Relaxed point defects in Sr3Cu2Sc2O5S2 (I4/mmm)

Each is one defect in a periodic cell, named by the atoms that it adds and removes. Nearby atoms may have rearranged, and its site needn't be the most stable one. Unless it was free, the lattice is the bulk crystal's, which may come from another functional.

One O vacancy (Cu18O44S18Sc18Sr27), relaxed in r2SCAN:
125
Lattice="12.2038 0 0 0 12.2038 0 -18.3057 -18.3057 12.968" pbc="T T T"
Sr 0 0 0
Sr 4.059 0 0
Sr 8.144 0 0
O 6.102 1.816 0
O 2.002 2.002 0
O 10.202 2.002 0
Sr 3.978 3.978 0
Sr 8.226 3.978 0
Sr 0 4.059 0
O 1.816 6.102 0
O 10.388 6.102 0
Sr 0 8.144 0
Sr 3.978 8.226 0
Sr 8.226 8.226 0
O 2.002 10.202 0
O 10.202 10.202 0
O 6.102 10.388 0
Sc 6.102 6.102 1.802
Sc -2.023 -2.023 1.988
Sc 2.023 -2.023 1.988
Sc 6.102 -2.003 1.966
Sc -2.023 2.023 1.988
Sc 2.023 2.023 1.988
Sc 6.102 2.003 1.966
Sc -2.003 6.102 1.966
Sc 2.003 6.102 1.966
O 6.102 4.072 2.117
O 4.072 6.102 2.117
O 8.132 6.102 2.117
O 6.102 8.132 2.117
O 4.066 -2.037 2.211
O 8.138 -2.037 2.211
O 4.066 2.037 2.211
O 8.138 2.037 2.211
O -2.037 4.066 2.211
O 2.037 4.066 2.211
O -2.037 8.138 2.211
O 2.037 8.138 2.211
O 0 -2.031 2.267
O -2.031 0 2.267
O 2.031 0 2.267
O 0 2.031 2.267
O 6.102 0 2.375
O 0 6.102 2.375
Sr -4.091 -4.091 3.695
Sr 4.091 -4.091 3.695
Sr -4.091 4.091 3.695
Sr 4.091 4.091 3.695
Sr 0 -4.062 3.771
Sr -4.062 0 3.771
Sr 0 0 3.772
Sr 4.062 0 3.771
Sr 0 4.062 3.771
S -2.039 -2.039 5.145
S 2.039 -2.039 5.145
S -2.039 2.039 5.145
S 2.039 2.039 5.145
S -6.102 -6.102 5.174
S -2.054 -6.102 5.174
S 2.054 -6.102 5.174
S -6.102 -2.054 5.174
S -6.102 2.054 5.174
Cu -2.058 -8.16 6.484
Cu 2.058 -8.16 6.484
Cu -6.102 -8.129 6.472
Cu -8.129 -6.102 6.472
Cu -4.074 -6.102 6.472
Cu 0 -6.102 6.484
Cu -6.102 -4.074 6.472
Cu -2.058 -4.044 6.484
Cu 2.058 -4.044 6.484
Cu -8.16 -2.058 6.484
Cu -4.044 -2.058 6.484
Cu 0 -2.027 6.496
Cu -6.102 0 6.484
Cu -2.027 0 6.496
Cu 2.027 0 6.496
Cu 0 2.027 6.496
Cu -8.16 2.058 6.484
Cu -4.044 2.058 6.484
S 0 -8.156 7.794
S -8.14 -8.14 7.823
S -4.063 -8.14 7.823
S -8.14 -4.063 7.823
S -4.063 -4.063 7.823
S 0 -4.048 7.794
S -8.156 0 7.794
S -4.048 0 7.794
S 0 0 7.794
Sr -6.102 -10.164 9.197
Sr -10.164 -6.102 9.197
Sr -6.102 -6.102 9.196
Sr -2.04 -6.102 9.197
Sr -6.102 -2.04 9.197
Sr -10.193 -10.193 9.273
Sr -2.011 -10.193 9.273
Sr -10.193 -2.011 9.273
Sr -2.011 -2.011 9.273
O -6.102 -12.204 10.593
O -12.204 -6.102 10.593
O -6.102 -8.133 10.701
O -8.133 -6.102 10.701
O -4.07 -6.102 10.701
O -6.102 -4.07 10.701
O -8.138 -14.24 10.757
O -4.065 -14.24 10.757
O -8.138 -10.168 10.757
O -4.065 -10.168 10.757
O -14.24 -8.138 10.757
O -10.168 -8.138 10.757
O -14.24 -4.065 10.757
O -10.168 -4.065 10.757
O -12.204 -14.234 10.851
O -14.234 -12.204 10.851
O -10.174 -12.204 10.851
O -12.204 -10.174 10.851
Sc -8.105 -12.204 11.002
Sc -4.099 -12.204 11.002
Sc -12.204 -8.105 11.002
Sc -8.125 -8.125 10.98
Sc -4.079 -8.125 10.98
Sc -12.204 -4.099 11.002
Sc -8.125 -4.079 10.98
Sc -4.079 -4.079 10.98
Sc -12.204 -12.204 11.166
